Relaxed structures: RuAl(110) on MgO(110) (rock salt structure)

The metal film is strained to fit the substrate, and the learned potential PET-MAD placed it. DFT then relaxed the substrate's upper half and the film's two nearest planes, with the rest of the film rigid.

The substrate's slab alone (18 Mg and 18 O atoms), relaxed in r2SCAN+rVV10:
36
Lattice="2.9665 4.1952 0 -5.9329 4.1952 0 0 0 26.9734" pbc="T T F"
O -2.969 2.1 5.5
O -0.003 2.1 5.5
O -2.969 6.295 5.5
Mg -2.969 4.195 5.569
Mg -0.003 4.195 5.569
Mg 2.964 4.195 5.569
Mg -1.484 2.097 6.871
Mg 1.482 2.097 6.871
O -4.452 4.196 6.916
O -1.485 4.196 6.916
O 1.481 4.196 6.916
Mg -1.484 6.293 6.871
Mg 0 0 8.44
O -2.967 2.098 8.44
O 0 2.098 8.44
Mg -2.967 4.195 8.44
Mg 0 4.195 8.44
O -2.967 6.293 8.44
Mg -1.484 2.098 9.87
Mg 1.482 2.098 9.87
O -4.451 4.195 9.888
O -1.484 4.195 9.888
O 1.482 4.195 9.888
Mg -1.484 6.293 9.87
O -0.002 2.098 11.402
O -2.968 6.293 11.402
O -0.002 6.293 11.402
Mg -2.968 4.195 11.456
Mg -0.002 4.195 11.456
Mg 2.965 4.195 11.456
Mg -1.485 2.098 12.739
Mg 1.481 2.098 12.739
Mg -1.485 6.293 12.739
O -4.452 4.195 12.82
O -1.485 4.195 12.82
O 1.481 4.195 12.82

The strained film alone (12 Al and 12 Ru atoms), relaxed in r2SCAN+rVV10:
24
Lattice="2.9665 4.1952 0 -5.9329 4.1952 0 0 0 26.9734" pbc="T T F"
Ru -1.025 1.648 15.101
Al 0.458 3.746 15.115
Ru -2.014 4.445 15.101
Al -4.486 5.144 15.115
Al -0.53 6.542 15.115
Ru -3.002 7.242 15.101
Ru 0.953 2.347 17.209
Al -1.519 3.046 17.206
Ru -3.991 3.745 17.209
Al 2.436 4.445 17.206
Ru -0.036 5.144 17.209
Al -2.508 5.843 17.206
Ru -1.025 1.647 19.297
Al 0.458 3.745 19.297
Ru -2.014 4.444 19.297
Al -4.486 5.143 19.297
Al -0.531 6.542 19.297
Ru -3.003 7.241 19.297
Ru 0.953 2.347 21.402
Al -1.52 3.046 21.402
Ru -3.992 3.745 21.402
Al 2.436 4.444 21.402
Ru -0.036 5.143 21.402
Al -2.508 5.843 21.402
